Relaxed structures: R-3 MgPdF6(01-12) on Imm2 SrSi6N8(010)

3 cells of MgPdF6(01-12) on 2 of SrSi6N8(010), with [2-1-10] along [001]; the film is strained by −1.1% and −1.2% in the plane and +0.3% along its normal. The learned potential PET-MAD placed the film on the substrate, for up to three pairs of terminations. DFT then relaxed up to 6 Å on each side of the interface, with the rest of the substrate held and the rest of the film rigid, and the same atoms of each slab alone.

The interface (108 F, 18 Mg, 64 N, 18 Pd, 48 Si and 8 Sr atoms), relaxed in r2SCAN+rVV10:
264
Lattice="4.8067 0 0 0 15.7263 0 0 0 53.76" pbc="T T F"
N 2.942 1.517 6.731
N 2.941 6.347 6.729
N 2.942 9.38 6.731
N 2.941 14.21 6.729
N 0.566 0.003 6.814
N 0.566 7.866 6.814
Si 2.269 0.001 7.199
Si 4.491 1.415 7.232
Si 4.492 6.452 7.228
Si 2.269 7.864 7.199
Si 4.491 9.278 7.232
Si 4.492 14.315 7.228
Sr 2.422 3.936 8.366
Sr 2.422 11.799 8.366
N 0.28 2.337 8.463
N 0.281 5.532 8.46
N 0.28 10.2 8.463
N 0.281 13.395 8.46
Si 2.309 0 9.608
Si 2.309 7.863 9.608
Si 4.748 1.608 9.973
Si 4.749 6.256 9.972
Si 4.748 9.471 9.973
Si 4.749 14.119 9.972
N 0.639 0 10.144
N 0.639 7.864 10.144
N 3.047 1.431 10.286
N 3.048 6.43 10.285
N 3.047 9.294 10.286
N 3.048 14.294 10.285
N 0.65 2.502 11.267
N 0.65 5.361 11.266
N 0.65 10.366 11.267
N 0.65 13.225 11.266
N 3.057 3.931 11.388
N 3.057 11.794 11.388
Si 2.355 2.335 11.607
Si 2.356 5.527 11.607
Si 2.355 10.198 11.607
Si 2.356 13.391 11.607
Si 4.715 3.932 11.913
Si 4.715 11.795 11.913
Sr 0 0 13.09
N 2.671 1.637 13.09
N 2.671 6.226 13.09
Sr 0 7.863 13.09
N 2.671 9.501 13.09
N 2.671 14.089 13.09
Si 4.715 3.932 14.268
Si 4.715 11.795 14.268
Si 2.349 2.332 14.578
Si 2.349 5.532 14.578
Si 2.349 10.195 14.578
Si 2.349 13.395 14.578
N 3.054 3.932 14.792
N 3.054 11.795 14.792
N 0.646 2.5 14.919
N 0.646 5.363 14.919
N 0.646 10.363 14.919
N 0.646 13.226 14.919
N 3.05 1.431 15.896
N 3.05 6.432 15.896
N 3.05 9.294 15.896
N 3.05 14.295 15.896
N 0.65 0 16.023
N 0.65 7.863 16.023
Si 4.753 1.6 16.237
Si 4.753 6.263 16.237
Si 4.753 9.463 16.237
Si 4.753 14.126 16.237
Si 2.312 0 16.547
Si 2.312 7.863 16.547
N 0.268 2.294 17.725
Sr 2.403 3.932 17.725
N 0.268 5.569 17.725
N 0.268 10.157 17.725
Sr 2.403 11.795 17.725
N 0.268 13.432 17.725
Si 2.312 0 18.902
Si 2.312 7.863 18.902
Si 4.737 1.593 19.211
Si 4.753 6.299 19.198
Si 4.757 9.489 19.219
Si 4.782 14.134 19.245
N 0.649 0.014 19.345
N 0.647 7.88 19.391
N 3.042 9.334 19.45
N 3.022 1.483 19.46
N 3.059 6.46 19.631
N 3.075 14.305 19.605
N 0.626 2.586 20.462
N 0.631 5.376 20.483
N 0.666 10.406 20.508
N 0.724 13.201 20.509
Si 2.297 2.266 20.819
N 3.034 3.907 20.764
Si 2.355 10.136 20.825
N 3.129 11.732 20.804
Si 2.311 5.515 20.868
Si 2.41 13.382 20.926
Si 4.709 3.969 21.149
Si 0.003 11.825 21.248
N 2.525 9.133 22.146
N 2.443 1.397 22.207
N 2.456 5.988 22.504
N 2.752 13.752 22.53
Sr 4.624 7.532 22.619
N 0.234 4.252 22.878
N 0.536 11.905 22.953
Si 1.825 4.704 23.303
Si 2.072 12.585 23.491
Si 1.832 1.796 23.677
Si 2.191 9.625 23.684
N 0.203 1.781 24.06
Si 4.281 3.258 24.088
N 2.573 3.403 24.062
N 2.902 11.148 24.057
N 0.585 9.553 24.324
Si 4.579 11.063 24.261
F 2.886 8.414 24.546
F 2.395 0.681 24.748
F 0.492 6.853 24.845
F 1.768 13.435 24.859
Sr 4.59 15.143 24.86
F 4.591 4.063 25.506
F 4.779 11.884 25.625
Pd 0.923 8.449 25.994
F 4.271 1.26 26.608
F 3.898 9.243 26.709
Pd 0.707 2.813 26.907
F 1.489 10.036 27.027
F 1.583 14.983 26.972
F 1.842 4.412 27.149
F 3.962 14.4 27.053
F 1.539 7.199 27.491
Mg 3.201 10.63 27.812
Pd 0.716 13.367 27.753
F 2.35 12.332 27.933
Mg 3.118 0.288 27.958
F 1.821 1.721 28.003
Mg 2.362 5.779 28.459
F 4.592 11.802 28.8
F 4.142 1.256 29.221
F 3.965 6.524 29.165
F 3.223 4.051 29.267
F 3.215 9.341 29.277
F 3.172 14.504 29.289
F 1.056 4.915 30.197
F 1.642 7.428 30.397
F 0.913 10.021 30.396
F 0.924 15.249 30.391
F 1.664 2.192 30.486
F 1.688 12.65 30.491
Mg 4.787 6.474 30.916
Mg 0.045 11.706 30.922
Mg 0.037 1.201 30.954
Pd 2.476 3.824 30.998
Pd 2.454 9.073 31.003
Pd 2.456 14.318 31.024
F 3.249 0.224 31.549
F 3.249 5.466 31.549
F 3.249 10.708 31.549
F 4.018 2.897 31.567
F 4.018 8.14 31.567
F 4.018 13.382 31.567
F 0.778 0.994 32.826
F 1.715 3.613 32.759
F 0.778 6.236 32.826
F 1.715 8.855 32.759
F 0.778 11.478 32.826
F 1.715 14.098 32.759
F 3.277 1.702 34.021
F 4.043 4.388 34.031
F 3.277 6.945 34.021
F 4.043 9.63 34.031
F 3.277 12.187 34.021
F 4.043 14.872 34.031
Pd 0.044 0.78 34.583
Mg 2.447 3.4 34.584
Pd 0.044 6.022 34.583
Mg 2.447 8.642 34.584
Pd 0.044 11.264 34.583
Mg 2.447 13.884 34.584
F 0.845 2.419 35.132
F 1.614 5.093 35.149
F 0.845 7.662 35.132
F 1.614 10.335 35.149
F 0.845 12.904 35.132
F 1.614 15.578 35.149
F 4.119 0.567 36.341
F 4.119 5.809 36.341
F 4.119 11.051 36.341
F 3.181 3.19 36.409
F 3.181 8.432 36.409
F 3.181 13.674 36.409
F 1.639 1.342 37.613
F 0.874 3.898 37.603
F 1.639 6.584 37.613
F 0.874 9.14 37.603
F 1.639 11.826 37.613
F 0.874 14.383 37.603
Mg 0.044 0.353 38.166
Pd 2.448 2.976 38.166
Mg 0.044 5.595 38.166
Pd 2.448 8.218 38.166
Mg 0.044 10.837 38.166
Pd 2.448 13.46 38.166
F 4.018 2.047 38.731
F 3.249 4.615 38.714
F 4.018 7.289 38.731
F 3.249 9.857 38.714
F 4.018 12.531 38.731
F 3.249 15.099 38.714
F 1.715 2.763 39.923
F 1.715 8.005 39.923
F 1.715 13.247 39.923
F 0.778 0.143 39.991
F 0.778 5.386 39.991
F 0.778 10.628 39.991
F 3.277 0.852 41.185
F 4.043 3.538 41.196
F 3.277 6.094 41.185
F 4.043 8.78 41.196
F 3.277 11.336 41.185
F 4.043 14.022 41.196
Pd 0.038 5.171 41.739
Pd 0.038 10.414 41.739
Pd 0.038 15.656 41.739
Mg 2.456 2.541 41.794
Mg 2.456 7.783 41.794
Mg 2.456 13.025 41.794
F 0.829 1.57 42.322
F 0.829 6.812 42.322
F 0.829 12.054 42.322
F 1.58 4.218 42.351
F 1.58 9.46 42.351
F 1.58 14.702 42.351
F 4.051 4.955 43.468
F 4.051 10.197 43.468
F 4.051 15.439 43.468
F 3.181 2.337 43.642
F 3.181 7.579 43.642
F 3.181 12.821 43.642
F 1.641 0.462 44.912
F 0.906 3.096 44.929
F 1.641 5.704 44.912
F 0.906 8.338 44.929
F 1.641 10.946 44.912
F 0.906 13.581 44.929
Mg 4.771 4.765 45.236
Mg 4.771 10.008 45.236
Mg 4.771 15.25 45.236
Pd 2.46 2.11 45.457
Pd 2.46 7.352 45.457
Pd 2.46 12.594 45.457
F 4.01 1.121 46.012
F 3.299 3.744 46.016
F 4.01 6.363 46.012
F 3.299 8.987 46.016
F 4.01 11.605 46.012
F 3.299 14.229 46.016
F 1.756 1.902 47.168
F 1.756 7.144 47.168
F 1.756 12.386 47.168

The strained slab of R-3 MgPdF6(01-12) alone (108 F, 18 Mg and 18 Pd atoms), relaxed in r2SCAN+rVV10:
144
Lattice="4.8067 0 0 0 15.7263 0 0 0 35.84" pbc="T T F"
F 0.858 1.855 7.145
F 0.858 7.097 7.145
F 0.858 12.339 7.145
F 3.414 2.612 8.312
F 4.125 5.237 8.288
F 3.413 7.854 8.312
F 4.125 10.479 8.288
F 3.413 13.096 8.312
F 4.125 15.721 8.288
Pd 0.158 1.626 8.853
Pd 0.157 6.868 8.853
Pd 0.157 12.11 8.853
Mg 2.645 4.222 9.056
Mg 2.644 9.464 9.056
Mg 2.645 14.706 9.056
F 1.714 0.643 9.374
F 0.977 3.274 9.39
F 1.714 5.885 9.374
F 0.977 8.516 9.39
F 1.714 11.127 9.374
F 0.977 13.758 9.39
F 4.255 1.378 10.666
F 4.255 6.621 10.666
F 4.255 11.863 10.666
F 3.362 4.012 10.828
F 3.361 9.254 10.828
F 3.361 14.496 10.828
F 1.794 2.153 11.989
F 1.039 4.741 11.96
F 1.794 7.395 11.99
F 1.039 9.983 11.96
F 1.794 12.637 11.99
F 1.039 15.226 11.96
Mg 0.162 1.181 12.498
Mg 0.162 6.423 12.498
Mg 0.162 11.665 12.498
Pd 2.584 3.794 12.559
Pd 2.584 9.036 12.559
Pd 2.584 14.278 12.559
F 3.378 0.191 13.097
F 4.147 2.865 13.114
F 3.378 5.434 13.097
F 4.147 8.107 13.114
F 3.378 10.676 13.097
F 4.147 13.35 13.114
F 1.845 3.581 14.306
F 1.845 8.823 14.306
F 1.845 14.066 14.306
F 0.907 0.962 14.374
F 0.907 6.204 14.374
F 0.907 11.446 14.374
F 3.406 1.67 15.568
F 4.172 4.356 15.579
F 3.406 6.912 15.568
F 4.172 9.598 15.579
F 3.406 12.155 15.568
F 4.172 14.84 15.579
Pd 0.173 0.748 16.131
Mg 2.576 3.367 16.131
Pd 0.173 5.99 16.131
Mg 2.576 8.61 16.131
Pd 0.173 11.232 16.131
Mg 2.576 13.852 16.131
F 0.975 2.387 16.679
F 1.743 5.061 16.696
F 0.975 7.629 16.679
F 1.743 10.303 16.696
F 0.975 12.871 16.679
F 1.743 15.545 16.696
F 4.248 0.535 17.888
F 4.248 5.777 17.888
F 4.248 11.019 17.888
F 3.31 3.158 17.956
F 3.31 8.4 17.956
F 3.31 13.642 17.956
F 1.769 1.31 19.161
F 1.003 3.866 19.151
F 1.769 6.552 19.161
F 1.003 9.108 19.151
F 1.769 11.794 19.161
F 1.003 14.35 19.151
Mg 0.173 0.321 19.714
Pd 2.577 2.943 19.713
Mg 0.173 5.563 19.714
Pd 2.577 8.186 19.713
Mg 0.173 10.805 19.714
Pd 2.577 13.428 19.713
F 4.147 2.015 20.279
F 3.378 4.583 20.261
F 4.147 7.257 20.279
F 3.378 9.825 20.261
F 4.147 12.499 20.279
F 3.378 15.067 20.261
F 0.907 0.111 21.538
F 1.845 2.731 21.471
F 0.907 5.354 21.538
F 1.845 7.973 21.471
F 0.907 10.596 21.538
F 1.845 13.215 21.471
F 3.406 0.82 22.733
F 4.172 3.506 22.743
F 3.406 6.062 22.733
F 4.172 8.748 22.743
F 3.406 11.304 22.733
F 4.172 13.99 22.743
Mg 2.585 2.509 23.342
Pd 0.167 5.139 23.287
Mg 2.585 7.751 23.342
Pd 0.167 10.382 23.287
Mg 2.585 12.993 23.342
Pd 0.167 15.624 23.287
F 0.958 1.538 23.869
F 1.709 4.186 23.898
F 0.958 6.78 23.869
F 1.709 9.428 23.898
F 0.958 12.022 23.869
F 1.709 14.67 23.898
F 4.18 4.923 25.016
F 4.18 10.165 25.016
F 4.18 15.407 25.016
F 3.31 2.305 25.19
F 3.31 7.547 25.19
F 3.31 12.789 25.19
F 1.77 0.43 26.459
F 1.035 3.064 26.476
F 1.77 5.672 26.459
F 1.035 8.306 26.476
F 1.77 10.914 26.459
F 1.035 13.549 26.476
Mg 0.093 4.733 26.783
Mg 0.093 9.975 26.783
Mg 0.093 15.217 26.783
Pd 2.589 2.077 27.005
Pd 2.589 7.319 27.005
Pd 2.589 12.562 27.005
F 4.139 1.089 27.559
F 3.428 3.712 27.564
F 4.139 6.331 27.559
F 3.428 8.954 27.564
F 4.139 11.573 27.559
F 3.428 14.197 27.564
F 1.886 1.87 28.715
F 1.886 7.112 28.715
F 1.886 12.354 28.715
